Relaxed structures: Im-3m Li(100) on P-421c Pd4Se(100)

5 cells of Li(100) on 2 of Pd4Se(100), with [012] along [011]; the film is strained by +3.4% and −4.3% in the plane and +1.0% along its normal. The learned potential PET-MAD placed the film on the substrate, for up to three pairs of terminations. DFT then relaxed up to 6 Å on each side of the interface, with the rest of the substrate held and the rest of the film rigid, and the same atoms of each slab alone.

The interface (Li35Pd40Se10), relaxed in r2SCAN+rVV10:
85
Lattice="5.255 5.6772 0 -5.255 5.6772 0 0 0 38.4" pbc="T T F"
Se -2.592 2.848 7.501
Se -2.592 8.525 7.501
Pd -1.351 4.776 8.35
Pd 3.904 4.776 8.35
Pd -0.713 1.968 8.765
Pd -0.713 7.645 8.765
Pd -3.297 6.666 8.952
Pd 1.958 6.666 8.952
Pd 1.343 3.781 9.323
Pd 1.343 9.458 9.323
Se -5.213 5.717 10.121
Se 0.043 5.717 10.121
Pd -1.465 3.745 10.866
Pd -1.465 9.422 10.866
Pd -1.918 6.561 11.405
Pd 3.337 6.561 11.405
Pd 0.687 1.99 11.548
Pd 0.687 7.667 11.548
Pd -4.05 4.79 12.073
Pd 1.205 4.79 12.073
Se -2.628 2.839 12.782
Se 2.627 2.839 12.782
Pd -1.218 4.797 13.456
Pd 4.037 4.797 13.456
Pd -0.674 1.958 13.999
Pd -0.674 7.636 13.999
Pd -3.302 6.557 14.191
Pd 1.953 6.557 14.191
Pd 1.44 3.731 14.73
Pd 1.423 9.452 14.689
Se -0.018 5.649 15.414
Se -0.013 11.336 15.412
Pd -1.444 3.66 16.048
Pd -1.424 9.362 16.141
Pd -1.989 6.586 16.541
Pd 3.331 6.556 16.613
Pd 0.785 7.67 16.642
Pd 0.686 1.991 16.774
Pd -4.115 4.804 17.393
Pd 1.246 4.882 17.362
Se 2.633 8.436 18.13
Se -2.723 8.401 18.195
Pd -1.293 4.822 18.508
Pd 3.808 4.743 18.736
Pd -0.543 7.403 18.899
Pd -0.553 1.622 19.186
Pd -3.283 6.333 19.612
Pd 1.965 6.563 19.818
Pd 0.931 3.935 19.912
Pd 1.046 9.398 19.934
Li -1.729 3.392 20.447
Li -0.591 5.872 20.695
Li -1.761 8.584 20.659
Li 4.821 5.468 20.806
Li 0.94 2.026 21.424
Li 2.153 4.881 21.747
Li -3.277 5.133 21.918
Li 0.738 7.887 21.869
Li 3.376 7.235 22.134
Li -0.29 4.256 22.744
Li -0.594 10.255 23.82
Li -1.66 6.945 23.855
Li 0.479 2.079 24.275
Li -2.735 3.426 24.267
Li 1.518 5.901 24.313
Li 2.55 3.45 25.891
Li -0.603 4.586 25.891
Li -3.756 5.721 25.891
Li 3.601 6.856 25.891
Li 0.448 7.992 25.891
Li 0.448 2.316 27.593
Li -2.705 3.451 27.593
Li 1.499 5.722 27.593
Li -1.654 6.857 27.593
Li -0.603 10.264 27.593
Li 2.551 3.456 29.289
Li -0.602 4.591 29.289
Li -3.755 5.727 29.289
Li 3.602 6.862 29.289
Li 0.449 7.998 29.289
Li 0.448 2.321 31.153
Li -2.705 3.457 31.153
Li 1.499 5.727 31.153
Li -1.654 6.863 31.153
Li -0.603 10.269 31.153

The strained slab of Im-3m Li(100) alone (Li35), relaxed in r2SCAN+rVV10:
35
Lattice="5.255 5.6772 0 -5.255 5.6772 0 0 0 24" pbc="T T F"
Li 0.471 2.316 6.532
Li -2.682 3.451 6.532
Li 1.522 5.722 6.532
Li -1.631 6.858 6.532
Li -0.58 10.264 6.532
Li 2.574 3.45 8.51
Li -0.58 4.586 8.51
Li -3.733 5.721 8.51
Li 3.624 6.856 8.51
Li 0.471 7.992 8.51
Li 0.472 2.314 10.303
Li -2.681 3.449 10.303
Li 1.523 5.72 10.303
Li -1.63 6.855 10.303
Li -0.579 10.262 10.303
Li 2.574 3.448 12.001
Li -0.579 4.583 12.001
Li -3.732 5.719 12.001
Li 3.625 6.854 12.001
Li 0.472 7.99 12.001
Li 0.471 2.313 13.702
Li -2.682 3.449 13.702
Li 1.522 5.72 13.702
Li -1.631 6.855 13.702
Li -0.58 10.261 13.702
Li 2.575 3.454 15.398
Li -0.578 4.589 15.398
Li -3.731 5.724 15.398
Li 3.626 6.86 15.398
Li 0.473 7.995 15.398
Li 0.471 2.319 17.262
Li -2.682 3.454 17.262
Li 1.522 5.725 17.262
Li -1.631 6.861 17.262
Li -0.58 10.267 17.262

The interface (Li35Pd40Se10), relaxed in r2SCAN+rVV10:
85
Lattice="5.255 5.6772 0 -5.255 5.6772 0 0 0 38.4" pbc="T T F"
Pd -1.411 4.692 7.573
Pd 3.844 4.692 7.573
Pd -0.733 2.061 8.124
Pd -0.733 7.739 8.124
Pd -3.22 6.76 8.279
Pd 2.035 6.76 8.279
Pd 1.436 3.743 8.541
Pd 1.436 9.42 8.541
Se -5.181 5.673 9.158
Se 0.074 5.673 9.158
Pd -1.483 3.767 10.086
Pd -1.483 9.444 10.086
Pd -1.849 6.561 10.615
Pd 3.406 6.561 10.615
Pd 0.714 1.993 10.729
Pd 0.714 7.67 10.729
Pd -4.07 4.824 11.24
Pd 1.185 4.824 11.24
Se 2.608 2.839 11.983
Se 2.608 8.516 11.983
Pd -1.218 4.797 12.64
Pd 4.037 4.797 12.64
Pd -0.674 1.958 13.183
Pd -0.674 7.636 13.183
Pd -3.302 6.557 13.375
Pd 1.953 6.557 13.375
Pd 1.41 3.719 13.918
Pd 1.41 9.396 13.918
Se -0.002 5.657 14.581
Se 5.227 5.676 14.569
Pd -1.407 3.699 15.279
Pd -1.42 9.375 15.256
Pd -1.993 6.436 15.809
Pd 3.274 6.532 15.805
Pd 0.654 1.944 15.966
Pd 0.651 7.611 15.954
Pd -4.14 4.746 16.53
Pd 1.202 4.773 16.554
Se -2.614 8.427 17.159
Se 2.6 8.527 17.212
Pd 3.914 4.704 17.958
Pd -1.239 4.631 18.052
Pd -0.752 7.347 18.335
Pd -0.739 1.704 18.39
Pd -3.429 6.508 18.525
Pd 1.84 6.667 18.594
Pd 1.396 3.585 19.113
Pd 1.223 9.4 19.182
Se 0.163 5.472 20.012
Li -1.321 8.915 20.039
Se 5.122 5.545 20.132
Li -1.789 3.046 20.154
Li 2.631 5.381 20.499
Li -2.084 6.032 20.465
Li 0.969 1.902 20.796
Li 0.903 7.538 21.238
Li -3.886 4.612 21.896
Li 0.06 4.234 22.13
Li 4.236 6.319 22.389
Li 2.875 3.152 22.579
Li -1.362 6.329 23.749
Li -2.3 2.938 23.772
Li 1.887 5.448 24.032
Li 0.877 1.777 24.06
Li -0.195 9.662 24.169
Li -0.22 4.087 25.707
Li -3.373 5.222 25.707
Li 3.984 6.357 25.707
Li 0.831 7.493 25.707
Li -2.322 8.628 25.707
Li 0.83 1.816 27.409
Li -2.323 2.952 27.409
Li 1.881 5.223 27.409
Li -1.272 6.358 27.409
Li -0.221 9.764 27.409
Li -0.219 4.092 29.105
Li -3.372 5.228 29.105
Li 3.985 6.363 29.105
Li 0.832 7.498 29.105
Li -2.321 8.634 29.105
Li 0.831 1.822 30.969
Li -2.322 2.957 30.969
Li 1.882 5.228 30.969
Li -1.271 6.364 30.969
Li -0.22 9.77 30.969
